Relaxed point defects in IrGaB2O6 (R-3)

Each is one defect in a periodic cell, named by the atoms that it adds and removes. Nearby atoms may have rearranged, and its site needn't be the most stable one. Unless it was free, the lattice is the bulk crystal's, which may come from another functional.

O in place of one Ga atom (B22Ga10Ir11O67, charge -3), loosely relaxed in r2SCAN:
110
Lattice="-2.3184 -1.3385 9.5682 -9.2735 2.677 -4.7841 2.3184 -9.3696 -4.7841" pbc="T T T"
Ga -6.983 -4.028 -7.175
O -3.011 -7.9 -6.059
O -5.601 -6.707 -6.065
O -7.672 -5.508 -6.093
B -6.975 -6.693 -6.002
B -2.283 -6.731 -6.017
O -5.405 -3.8 -6.007
O -7.937 -2.704 -6.026
Ir -4.628 -5.334 -4.864
Ir -6.97 -1.332 -4.795
O -6.35 -5.148 -3.905
O -3.841 -6.904 -3.759
B -4.652 -8.045 -3.686
B -6.964 -4.018 -3.655
O 0.594 -9.247 -3.562
O -1.404 -7.985 -3.552
B -0.033 -8.034 -3.559
O 0.703 -6.869 -3.575
O -1.673 -5.212 -3.563
O -8.358 -3.977 -3.578
O -3.705 -3.975 -3.581
B -2.33 -4.01 -3.569
O -3.996 -1.264 -3.559
O -8.64 -1.234 -3.571
O -6.001 0.03 -3.563
O -8.555 1.136 -3.565
O -6.283 -2.795 -3.512
Ga -2.4 -6.677 -2.422
Ga -4.688 -2.719 -2.392
Ga -6.968 1.336 -2.393
O -5.41 -6.326 -2.09
O -0.773 -6.487 -1.282
O -3.303 -5.391 -1.263
B -4.724 -5.349 -1.318
O -7.602 -0.144 -1.269
O -9.983 1.485 -1.278
O -3.002 -8.153 -1.195
B -9.225 -5.355 -1.187
B -0.043 -5.335 -1.25
O -5.309 -4.076 -1.17
O -0.678 -4.115 -1.237
O -7.692 -2.509 -1.203
O -3.053 -2.529 -1.24
B -6.954 -1.352 -1.227
O -5.582 -1.384 -1.217
B -2.32 -1.366 -1.226
O -0.947 -1.405 -1.215
O -2.965 -0.158 -1.234
O -7.913 -5.348 -1.061
O -5.475 -6.475 -0.616
Ir -9.27 -0.033 -0.055
Ir -0.037 -8.022 -0.041
Ir -2.349 -4.036 -0.013
Ir -4.629 -0.015 -0.001
Ir -0.016 -0.021 0.016
Ir -4.633 -8.06 0.12
Ir -6.979 -3.985 0.057
O 0.697 -9.538 1.039
O -8.285 1.334 0.985
O -1.674 -7.92 1.216
O -8.35 -6.668 1.24
B -6.981 -6.685 1.244
B -2.319 -6.711 1.234
O -1.612 -5.537 1.207
O -3.999 -3.898 1.25
B -9.292 -2.666 1.222
B -4.644 -2.678 1.246
O -1.389 -2.65 1.213
B -0.014 -2.701 1.213
O -8.552 -1.509 1.209
O -3.901 -1.52 1.224
O -6.257 0.119 1.245
O -6.304 -7.892 1.316
O -3.687 -6.675 1.3
O -8.661 -3.882 1.257
O -6.003 -2.604 1.288
O -6.302 -5.488 1.36
Ga -2.247 -9.41 2.398
Ga -4.661 -5.364 2.413
Ga 0.003 -5.408 2.382
Ga -6.979 -1.28 2.402
Ga -2.318 -1.333 2.394
O -0.694 -6.835 3.529
O -0.974 -4.098 3.498
B -2.332 -4.03 3.542
O -9.977 -1.187 3.505
O -3.292 -0.043 3.536
O -0.693 -9.216 3.555
O -3.227 -8.128 3.574
O -5.218 -6.852 3.556
O -3.074 -5.186 3.57
O -5.605 -4.055 3.571
B -6.98 -3.989 3.558
O -7.616 -2.772 3.559
O -2.976 -2.81 3.554
O -5.373 -1.166 3.578
B -9.296 0.042 3.598
O -7.899 -0.013 3.585
B -4.662 0.008 3.572
O -9.93 1.191 3.731
Ir -2.329 -6.7 4.773
Ir -4.642 -2.685 4.791
O -1.394 -5.296 5.983
O -3.921 -4.18 6.01
O -1.64 -2.543 5.995
B -6.942 -1.382 6.02
O -3.687 -1.344 6.03
B -2.281 -1.303 5.954
O -6.178 -0.252 6.034
Ga -2.296 -3.971 7.16

O in place of one Ga atom (B22Ga10Ir11O67, charge -2, atomic moments summing to 1 μB), loosely relaxed in r2SCAN:
110
Lattice="-2.3184 -1.3385 9.5682 -9.2735 2.677 -4.7841 2.3184 -9.3696 -4.7841" pbc="T T T"
Ga -6.986 -4.026 -7.177
O -3.014 -7.899 -6.059
O -5.597 -6.705 -6.057
O -7.67 -5.508 -6.08
B -6.974 -6.694 -5.999
B -2.288 -6.73 -6.018
O -5.395 -3.807 -6.007
O -7.933 -2.712 -6.023
Ir -4.628 -5.336 -4.861
Ir -6.97 -1.335 -4.795
O -6.34 -5.161 -3.916
O -3.85 -6.899 -3.766
B -4.651 -8.046 -3.692
B -6.957 -4.023 -3.658
O 0.6 -9.246 -3.559
O -1.403 -7.987 -3.552
B -0.032 -8.033 -3.559
O 0.704 -6.868 -3.574
O -1.674 -5.216 -3.564
O -8.352 -4.002 -3.576
O -3.707 -3.978 -3.587
B -2.329 -4.012 -3.571
O -3.996 -1.262 -3.559
O -8.639 -1.236 -3.57
O -6.002 0.03 -3.566
O -8.56 1.137 -3.568
O -6.28 -2.805 -3.518
Ga -2.393 -6.678 -2.42
Ga -4.68 -2.71 -2.391
Ga -6.964 1.333 -2.399
O -5.422 -6.321 -2.092
O -0.767 -6.499 -1.271
O -3.306 -5.39 -1.269
B -4.724 -5.347 -1.319
O -7.606 -0.144 -1.267
O -9.98 1.482 -1.274
O -3.006 -8.149 -1.196
B -9.228 -5.351 -1.178
B -0.039 -5.341 -1.248
O -5.316 -4.075 -1.172
O -0.675 -4.124 -1.238
O -7.69 -2.513 -1.205
O -3.051 -2.529 -1.239
B -6.954 -1.352 -1.229
O -5.583 -1.383 -1.219
B -2.32 -1.365 -1.223
O -0.945 -1.403 -1.211
O -2.964 -0.155 -1.231
O -7.909 -5.345 -1.043
O -5.477 -6.474 -0.622
Ir -9.268 -0.029 -0.051
Ir -0.032 -8.024 -0.034
Ir -2.348 -4.039 -0.015
Ir -4.631 -0.013 -0.002
Ir -0.017 -0.022 0.018
Ir -4.637 -8.058 0.114
Ir -6.98 -3.983 0.054
O 0.699 -9.534 1.034
O -8.292 1.329 0.982
O -1.669 -7.923 1.217
O -8.354 -6.67 1.236
B -6.982 -6.684 1.239
B -2.317 -6.713 1.234
O -1.609 -5.54 1.208
O -4 -3.897 1.244
B -9.293 -2.663 1.221
B -4.644 -2.679 1.242
O -1.392 -2.655 1.214
B -0.018 -2.704 1.211
O -8.552 -1.504 1.204
O -3.907 -1.517 1.225
O -6.261 0.122 1.244
O -6.304 -7.889 1.313
O -3.686 -6.677 1.298
O -6.306 -5.483 1.349
O -8.655 -3.878 1.254
O -6.009 -2.609 1.278
Ga -2.255 -9.41 2.4
Ga -4.655 -5.358 2.41
Ga -0.003 -5.401 2.381
Ga -6.975 -1.281 2.406
Ga -2.322 -1.336 2.391
O -0.691 -6.834 3.527
O -0.971 -4.089 3.51
B -2.333 -4.025 3.547
O -9.978 -1.191 3.508
O -3.289 -0.029 3.545
O -0.688 -9.216 3.564
O -3.232 -8.122 3.573
O -5.23 -6.849 3.557
O -3.07 -5.184 3.569
O -5.6 -4.052 3.571
B -6.974 -3.989 3.56
O -7.616 -2.775 3.557
O -2.976 -2.805 3.557
O -5.369 -1.163 3.576
B -9.301 0.037 3.602
O -7.904 -0.008 3.581
B -4.663 0.014 3.575
O -9.937 1.189 3.741
Ir -2.329 -6.699 4.773
Ir -4.64 -2.682 4.792
O -1.393 -5.297 5.984
O -3.922 -4.181 6.011
O -1.635 -2.538 5.999
B -6.943 -1.38 6.018
O -3.685 -1.34 6.032
B -2.283 -1.304 5.956
O -6.181 -0.246 6.03
Ga -2.3 -3.978 7.163

O in place of one Ir atom (B22Ga11Ir10O67, charge -1), loosely relaxed in r2SCAN:
110
Lattice="-2.3184 -1.3385 9.5682 -9.2735 2.677 -4.7841 2.3184 -9.3696 -4.7841" pbc="T T T"
Ga -6.974 -4.053 -7.189
O -3.047 -7.862 -6.011
B -6.959 -6.697 -5.985
B -2.334 -6.684 -6.007
O -7.907 -2.727 -6.005
O -5.583 -6.759 -5.921
O -7.598 -5.476 -5.945
O -5.369 -3.824 -5.93
Ir -4.642 -5.348 -4.771
Ir -6.958 -1.36 -4.77
B 0.014 -8.067 -3.558
B -4.648 -8.039 -3.553
O -1.392 -7.965 -3.606
O -3.931 -6.868 -3.563
O 0.707 -6.85 -3.57
O -6.296 -5.203 -3.551
O -1.679 -5.232 -3.569
B -6.964 -4.001 -3.557
O -3.704 -3.969 -3.56
B -2.331 -4.021 -3.596
O -8.637 -1.276 -3.588
O -3.973 -1.218 -3.565
O -6.007 0.02 -3.554
O -8.334 -3.987 -3.548
O -6.243 -2.835 -3.53
B -9.248 -0.009 -3.507
O 0.638 -9.223 -3.436
O -8.55 1.084 -3.3
Ga -2.318 -6.709 -2.416
Ga -6.971 -6.611 -2.425
Ga -4.629 -2.678 -2.377
Ga -6.985 1.343 -2.382
O -0.988 -1.412 -1.433
O -2.996 -8.157 -1.25
B -2.297 -1.341 -1.258
O -0.962 -9.398 -1.206
O -5.372 -6.529 -1.235
O -0.734 -6.532 -1.231
O -7.928 -5.411 -1.206
B -4.642 -5.363 -1.221
O -3.269 -5.396 -1.241
B -0.009 -5.364 -1.223
O -5.301 -4.156 -1.222
O -0.666 -4.157 -1.235
O -7.682 -2.532 -1.209
O -3.066 -2.517 -1.203
B -6.954 -1.362 -1.181
O -5.577 -1.399 -1.212
O -2.986 -0.133 -1.228
O -10.022 1.515 -1.154
O -7.587 -0.156 -1.134
Ir -4.648 -8.029 0.002
Ir -0.012 -8.024 -0.003
Ir -6.966 -4.034 0.007
Ir -2.32 -4.006 -0.012
Ir -9.277 -0.002 0.022
Ir -4.63 0.002 -0.006
O -1.712 -7.884 1.144
O 0.729 -9.533 1.208
O -6.307 -7.903 1.223
B -2.339 -6.677 1.179
O -3.716 -6.632 1.201
O -6.2 -5.517 1.202
O -1.61 -5.508 1.208
O -8.622 -3.883 1.232
O -3.975 -3.878 1.216
B -9.275 -2.68 1.229
B -4.631 -2.67 1.209
O -1.37 -2.658 1.208
O -6.009 -2.649 1.219
O -3.926 -1.499 1.221
O -6.303 0.126 1.229
B -6.98 -6.68 1.285
O -8.553 -1.507 1.25
O -8.343 1.362 1.272
O -8.288 -6.626 1.449
Ga -2.268 -1.298 2.341
Ga -2.322 -9.372 2.385
Ga -0.013 -5.355 2.397
Ga -4.641 -5.346 2.381
Ga -6.93 -1.362 2.38
O -0.788 -9.12 3.356
O -3.283 -8.043 3.539
B -0.055 -8.041 3.527
O -3.034 -5.175 3.528
B -2.32 -3.995 3.545
O -2.969 -2.786 3.533
O -9.837 1.179 3.488
O -5.312 -6.813 3.557
O -0.649 -6.769 3.592
O -5.578 -4.056 3.55
B -6.955 -4.016 3.588
O -0.944 -4.036 3.563
O -7.604 -2.801 3.566
O -10.011 -1.199 3.586
O -5.361 -1.165 3.552
B -9.229 -0.106 3.568
O -7.876 -0.088 3.579
B -4.642 0.011 3.564
O -10.914 1.288 4.341
Ir -2.329 -6.688 4.777
Ir -4.631 -2.675 4.754
O -3.916 -4.208 5.924
O -3.697 -1.277 5.932
O -1.38 -5.313 6.014
O -1.653 -2.534 6.021
B -6.954 -1.349 6.003
B -2.33 -1.327 5.999
O -6.243 -0.17 6.007
Ga -2.363 -4.013 7.163

O in place of one Ir atom (B22Ga11Ir10O67, charge -3), loosely relaxed in r2SCAN:
110
Lattice="-2.3184 -1.3385 9.5682 -9.2735 2.677 -4.7841 2.3184 -9.3696 -4.7841" pbc="T T T"
Ga -6.954 -4.071 -7.204
O -3.047 -7.846 -6.011
B -6.944 -6.68 -5.979
B -2.328 -6.677 -6.011
O -7.898 -2.706 -6.022
O -5.57 -6.74 -5.946
O -7.567 -5.452 -5.916
O -5.37 -3.82 -5.948
Ir -4.637 -5.34 -4.761
Ir -6.955 -1.339 -4.778
O -5.993 -7.98 -3.583
B -4.633 -8.024 -3.563
O -1.402 -7.93 -3.599
O -3.913 -6.852 -3.554
O 0.704 -6.831 -3.558
O -1.669 -5.225 -3.567
O -3.685 -3.957 -3.554
B -2.312 -4.012 -3.6
O -8.626 -1.271 -3.574
O -3.969 -1.209 -3.587
B -0.004 -8.036 -3.509
O -6.286 -5.227 -3.507
O -8.309 -3.978 -3.548
B -6.935 -4.017 -3.536
O -6.216 -2.843 -3.532
B -9.245 -0.013 -3.462
O -5.997 0.021 -3.539
O 0.612 -9.173 -3.295
O -8.544 1.094 -3.333
Ga -2.315 -6.686 -2.4
Ga -9.265 -2.686 -2.381
Ga -4.581 -2.656 -2.372
Ga -6.984 1.35 -2.405
Ga -6.998 -6.722 -2.34
O -0.646 -4.112 -1.251
O -3.033 -0.098 -1.274
O -0.968 -9.382 -1.196
O -2.988 -8.137 -1.234
O -5.342 -6.512 -1.223
O -0.729 -6.494 -1.22
O -7.909 -5.393 -1.205
O -3.248 -5.367 -1.241
B -4.624 -5.345 -1.219
B 0.003 -5.327 -1.228
O -5.273 -4.135 -1.217
O -7.66 -2.515 -1.22
O -3.013 -2.499 -1.207
B -6.923 -1.353 -1.195
O -5.547 -1.398 -1.212
O -10.003 1.532 -1.151
B -2.279 -1.283 -1.121
O -7.543 -0.145 -1.15
O -1.069 -1.261 -0.347
Ir -4.647 -8.024 0.006
Ir -0.004 -8.009 0.005
Ir -6.945 -4.022 0.004
Ir -2.301 -3.997 0.022
Ir -9.252 0.003 -0.005
Ir -4.632 0.023 0.001
O 0.736 -9.525 1.193
O -6.304 -7.898 1.232
O -1.703 -7.883 1.171
B -2.328 -6.675 1.204
O -3.703 -6.62 1.208
O -6.208 -5.525 1.207
O -1.592 -5.516 1.235
O -8.596 -3.887 1.236
O -3.983 -3.87 1.221
B -9.241 -2.687 1.212
B -4.629 -2.655 1.216
O -6.004 -2.625 1.235
O -8.534 -1.509 1.225
O -3.909 -1.492 1.218
B -7.003 -6.688 1.254
O -6.29 0.14 1.257
O -8.313 -6.636 1.378
O -1.372 -2.748 1.399
Ga -2.285 -9.377 2.397
Ga -4.653 -5.347 2.372
Ga -6.958 -1.317 2.409
Ga -2.275 -1.304 2.389
O -0.748 -9.165 3.409
O -9.912 1.194 3.417
B -0.034 -8.064 3.542
O -3.278 -8.039 3.531
O -3.035 -5.177 3.512
O -5.583 -4.061 3.547
B -2.312 -4.005 3.544
O -2.972 -2.797 3.528
B -9.297 0.036 3.544
O -5.302 -6.804 3.563
O -0.633 -6.79 3.581
O -0.94 -4.076 3.607
B -6.958 -4.01 3.577
O -7.6 -2.793 3.557
O -10.006 -1.173 3.556
O -5.362 -1.148 3.551
O -7.896 -0.07 3.601
B -4.643 0.027 3.576
Ir -4.628 -2.669 4.741
Ir -2.32 -6.687 4.764
O -3.889 -4.211 5.897
O -1.671 -2.541 5.891
O -3.691 -1.229 5.851
O -1.344 -5.332 5.991
B -6.945 -1.338 6.002
B -2.316 -1.319 5.954
O -6.235 -0.162 6.005
Ga -2.251 -4.034 7.093
O -3.267 -2.57 7.746

O in place of one Ir atom (B22Ga11Ir10O67, charge -5), loosely relaxed in r2SCAN:
110
Lattice="-2.3184 -1.3385 9.5682 -9.2735 2.677 -4.7841 2.3184 -9.3696 -4.7841" pbc="T T T"
Ga -6.977 -4.094 -7.181
O -3.034 -7.834 -6.059
O -5.554 -6.757 -5.97
B -2.314 -6.666 -6.044
O -5.352 -3.82 -5.968
O -7.888 -2.74 -6
B -6.936 -6.683 -5.942
O -7.466 -5.425 -5.731
Ir -4.631 -5.35 -4.78
Ir -6.908 -1.364 -4.785
O -3.97 -1.223 -3.659
O -5.994 -7.965 -3.595
B -4.635 -8.022 -3.579
O -1.391 -7.89 -3.641
O -3.911 -6.851 -3.577
O 0.693 -6.689 -3.564
O -1.67 -5.222 -3.578
O -3.691 -3.962 -3.588
B -2.317 -4.009 -3.649
O -8.531 -1.34 -3.563
O -5.981 0.013 -3.551
O -6.239 -5.236 -3.46
O -8.274 -4.006 -3.505
B -6.9 -4.032 -3.509
O -6.179 -2.86 -3.523
B -9.204 -0.116 -3.47
B -0.005 -7.888 -3.417
O -8.556 1.034 -3.398
O 0.688 -8.833 -2.885
Ga -2.322 -6.685 -2.414
Ga -9.264 -2.7 -2.372
Ga -4.504 -2.642 -2.35
Ga -7.001 1.339 -2.442
Ga -7.008 -6.733 -2.337
O -3.105 -0.137 -1.401
O -3.006 -8.12 -1.254
O -3.27 -5.366 -1.285
O -0.984 -9.362 -1.168
O -5.354 -6.517 -1.231
O -0.718 -6.527 -1.228
O -7.923 -5.412 -1.19
B 0.011 -5.357 -1.217
B -4.644 -5.345 -1.235
O -0.638 -4.154 -1.224
O -5.294 -4.141 -1.207
O -3.004 -2.561 -1.205
O -7.654 -2.51 -1.207
B -6.913 -1.351 -1.206
O -5.541 -1.393 -1.223
O -7.536 -0.143 -1.179
O -9.992 1.533 -1.193
B -2.113 -1.259 -0.996
Ir -4.653 -8.025 -0.015
Ir 0.008 -8.032 0.035
Ir -6.969 -4.029 0.007
Ir -2.301 -4.037 0.012
Ir -9.248 0.014 -0.017
Ir -4.613 0.041 -0.039
O -1.735 -1.082 0.267
O 0.731 -9.547 1.224
O -6.32 -7.902 1.213
O -1.72 -7.933 1.17
B -2.318 -6.717 1.199
O -3.696 -6.625 1.179
O -1.561 -5.578 1.219
O -6.21 -5.532 1.195
O -8.624 -3.876 1.24
O -3.999 -3.852 1.19
B -9.273 -2.671 1.232
O -6.038 -2.634 1.213
B -4.657 -2.64 1.208
O -8.546 -1.502 1.224
O -6.293 0.148 1.24
B -7.008 -6.688 1.252
O -4.02 -1.45 1.287
O -8.319 -6.632 1.383
O -1.289 -3.003 1.481
Ga -2.146 -1.26 2.038
Ga -4.63 -5.333 2.339
Ga -2.279 -9.457 2.403
Ga -6.947 -1.308 2.391
O -0.765 -9.167 3.438
O -3.018 -5.148 3.43
O -9.899 1.175 3.426
O -3.269 -8.01 3.504
O -5.299 -6.794 3.531
O -5.57 -4.063 3.507
B -6.94 -4.012 3.545
B -2.301 -3.962 3.509
O -7.584 -2.8 3.517
O -2.936 -2.758 3.471
O -5.379 -1.123 3.55
B -9.293 0.012 3.542
B -0.048 -8.073 3.551
O -0.63 -6.789 3.579
O -9.98 -1.2 3.563
O -7.888 -0.076 3.588
B -4.636 0.043 3.579
O -0.93 -4.107 3.667
Ir -2.329 -6.635 4.736
Ir -4.603 -2.664 4.683
O -3.884 -4.242 5.775
O -3.688 -1.211 5.791
O -1.658 -2.549 5.876
O -1.374 -5.305 6.036
B -2.333 -1.35 5.961
B -6.925 -1.347 5.976
O -6.236 -0.162 5.967
Ga -2.326 -3.968 7.152
O -3.331 -2.635 7.712

O in place of one Ir atom (B22Ga11Ir10O67, charge -2, atomic moments summing to 0.9 μB), loosely relaxed in r2SCAN:
110
Lattice="-2.3184 -1.3385 9.5682 -9.2735 2.677 -4.7841 2.3184 -9.3696 -4.7841" pbc="T T T"
Ga -6.969 -4.052 -7.189
O -3.049 -7.857 -6.018
B -6.96 -6.699 -5.987
B -2.335 -6.682 -6.009
O -7.904 -2.732 -6.004
O -5.586 -6.768 -5.918
O -7.592 -5.476 -5.946
O -5.369 -3.814 -5.928
Ir -4.643 -5.35 -4.774
Ir -6.959 -1.356 -4.77
B 0.013 -8.065 -3.557
O -1.391 -7.962 -3.603
O -3.93 -6.869 -3.562
O 0.71 -6.852 -3.569
O -6.295 -5.201 -3.551
O -1.689 -5.235 -3.571
B -6.964 -3.999 -3.557
O -3.708 -3.965 -3.56
B -2.336 -4.023 -3.596
O -8.642 -1.279 -3.582
O -3.977 -1.215 -3.567
O -6.008 0.024 -3.552
O -6.024 -8.002 -3.504
B -4.649 -8.038 -3.549
O -8.331 -3.986 -3.546
O -6.24 -2.836 -3.529
B -9.249 -0.012 -3.501
O 0.634 -9.224 -3.44
O -8.551 1.08 -3.295
Ga -2.316 -6.708 -2.417
Ga -6.97 -6.607 -2.429
Ga -4.627 -2.676 -2.372
Ga -6.988 1.341 -2.376
O -0.991 -1.414 -1.426
B -2.301 -1.346 -1.266
O -0.963 -9.399 -1.211
O -2.993 -8.155 -1.245
O -5.373 -6.53 -1.235
O -0.733 -6.531 -1.232
O -7.928 -5.416 -1.21
B -4.641 -5.366 -1.222
O -3.27 -5.403 -1.244
B -0.005 -5.365 -1.227
O -5.301 -4.161 -1.226
O -0.66 -4.161 -1.25
O -7.685 -2.527 -1.215
O -3.079 -2.514 -1.207
B -6.954 -1.361 -1.186
O -5.579 -1.401 -1.221
O -2.988 -0.135 -1.237
O -10.027 1.516 -1.157
O -7.578 -0.154 -1.133
Ir -4.649 -8.028 0.005
Ir -0.01 -8.027 -0.002
Ir -6.967 -4.035 0.005
Ir -2.318 -4.014 -0.013
Ir -9.276 0 0.023
Ir -4.638 0.004 -0.008
O -1.714 -7.891 1.15
O 0.73 -9.539 1.212
O -6.312 -7.903 1.221
B -2.334 -6.682 1.187
O -3.712 -6.634 1.204
O -6.191 -5.517 1.213
O -1.605 -5.517 1.221
O -8.622 -3.88 1.243
O -3.978 -3.878 1.213
B -9.277 -2.679 1.232
B -4.63 -2.671 1.204
O -1.369 -2.659 1.211
O -6.009 -2.646 1.215
O -3.927 -1.5 1.219
O -6.306 0.128 1.244
B -6.977 -6.673 1.298
O -8.551 -1.507 1.25
O -8.282 -6.623 1.461
Ga -2.269 -1.299 2.336
Ga -2.32 -9.373 2.397
Ga -0.014 -5.356 2.4
Ga -4.639 -5.344 2.378
Ga -6.929 -1.362 2.376
O -0.786 -9.123 3.362
O -3.286 -8.043 3.54
B -0.057 -8.041 3.523
O -3.038 -5.171 3.527
O -5.577 -4.055 3.546
B -2.323 -3.994 3.544
O -2.973 -2.785 3.529
O -9.826 1.177 3.473
O -5.311 -6.811 3.554
O -0.64 -6.768 3.591
B -6.953 -4.01 3.587
O -0.948 -4.036 3.564
O -7.598 -2.794 3.565
O -10.008 -1.196 3.577
O -5.362 -1.162 3.55
B -9.221 -0.109 3.561
O -7.871 -0.089 3.581
B -4.641 0.012 3.563
O -10.893 1.281 4.338
Ir -2.328 -6.684 4.778
Ir -4.634 -2.675 4.756
O -3.92 -4.213 5.922
O -3.701 -1.271 5.934
O -1.379 -5.307 6.018
O -1.674 -2.541 6.012
B -6.956 -1.346 6.004
B -2.334 -1.33 5.998
O -6.241 -0.17 6.007
Ga -2.376 -4.009 7.162

O in place of one Ir atom (B22Ga11Ir10O67, charge -4, atomic moments summing to 0.9 μB), relaxed in r2SCAN:
110
Lattice="-2.3184 -1.3385 9.5682 -9.2735 2.677 -4.7841 2.3184 -9.3696 -4.7841" pbc="T T T"
Ga -6.958 -4.076 -7.181
O -3.038 -7.836 -6.052
O -5.553 -6.754 -5.967
B -6.931 -6.682 -5.95
B -2.318 -6.666 -6.039
O -5.345 -3.817 -5.964
O -7.886 -2.738 -6.009
O -7.489 -5.433 -5.78
Ir -4.629 -5.345 -4.776
Ir -6.918 -1.366 -4.79
O -3.972 -1.226 -3.656
O -5.992 -7.978 -3.595
B -4.632 -8.025 -3.58
O -1.413 -7.887 -3.646
O -3.913 -6.852 -3.57
O 0.698 -6.735 -3.565
O -1.667 -5.22 -3.576
O -3.684 -3.958 -3.576
B -2.311 -4.007 -3.628
O -8.546 -1.324 -3.564
O -5.983 0.013 -3.557
O -6.248 -5.236 -3.475
O -8.279 -3.999 -3.522
B -6.906 -4.031 -3.52
O -6.188 -2.856 -3.53
B -9.195 -0.091 -3.487
B -0.032 -7.908 -3.423
O -8.55 1.059 -3.415
O 0.612 -8.91 -2.911
Ga -2.328 -6.682 -2.408
Ga -9.256 -2.706 -2.379
Ga -4.538 -2.645 -2.367
Ga -6.994 1.346 -2.444
Ga -7.001 -6.731 -2.338
O -3.111 -0.129 -1.423
O -3.002 -8.129 -1.253
O -3.265 -5.365 -1.274
O -5.352 -6.511 -1.231
O -0.717 -6.535 -1.23
O -7.919 -5.408 -1.192
B 0.013 -5.367 -1.223
B -4.641 -5.341 -1.234
O -0.637 -4.162 -1.232
O -5.286 -4.135 -1.215
O -7.656 -2.511 -1.214
O -3.039 -2.518 -1.185
O -5.548 -1.389 -1.229
B -6.921 -1.348 -1.212
O -7.547 -0.14 -1.184
O -9.984 1.525 -1.193
O -0.99 -9.396 -1.119
B -2.211 -1.256 -1.055
Ir -4.655 -8.024 -0.014
Ir 0.009 -8.038 0.032
Ir -6.955 -4.023 0.003
Ir -2.299 -4.027 -0.002
Ir -9.25 0.006 -0.016
Ir -4.622 0.035 -0.042
O -1.704 -0.946 0.208
O 0.737 -9.546 1.213
O -6.316 -7.897 1.215
O -1.714 -7.916 1.165
B -7.009 -6.686 1.249
B -2.321 -6.701 1.193
O -3.698 -6.621 1.183
O -1.566 -5.557 1.213
O -6.211 -5.527 1.198
O -8.61 -3.881 1.234
O -3.983 -3.856 1.193
B -9.259 -2.678 1.221
O -6.011 -2.623 1.207
B -4.634 -2.642 1.202
O -8.536 -1.507 1.219
O -6.282 0.147 1.233
O -3.957 -1.459 1.254
O -8.321 -6.635 1.384
O -1.299 -2.907 1.405
Ga -2.18 -1.308 2.17
Ga -4.636 -5.336 2.345
Ga -2.285 -9.413 2.392
Ga -6.945 -1.309 2.389
O -0.763 -9.169 3.427
O -9.899 1.179 3.424
B -0.044 -8.074 3.549
O -3.271 -8.017 3.507
O -5.298 -6.794 3.538
O -3.027 -5.157 3.462
O -5.564 -4.052 3.51
B -6.937 -4.006 3.549
B -2.3 -3.983 3.516
O -7.585 -2.797 3.517
O -2.938 -2.772 3.481
O -5.374 -1.141 3.545
B -9.288 0.017 3.539
O -0.631 -6.792 3.574
O -0.928 -4.095 3.623
O -9.974 -1.199 3.553
O -7.884 -0.073 3.585
B -4.642 0.031 3.59
Ir -2.319 -6.65 4.742
Ir -4.609 -2.664 4.709
O -3.885 -4.222 5.836
O -1.66 -2.557 5.901
O -3.682 -1.265 5.887
O -1.361 -5.316 6.013
B -6.929 -1.345 5.969
B -2.315 -1.348 5.973
O -6.231 -0.165 5.963
Ga -2.296 -4.008 7.14
O -3.289 -2.707 7.872
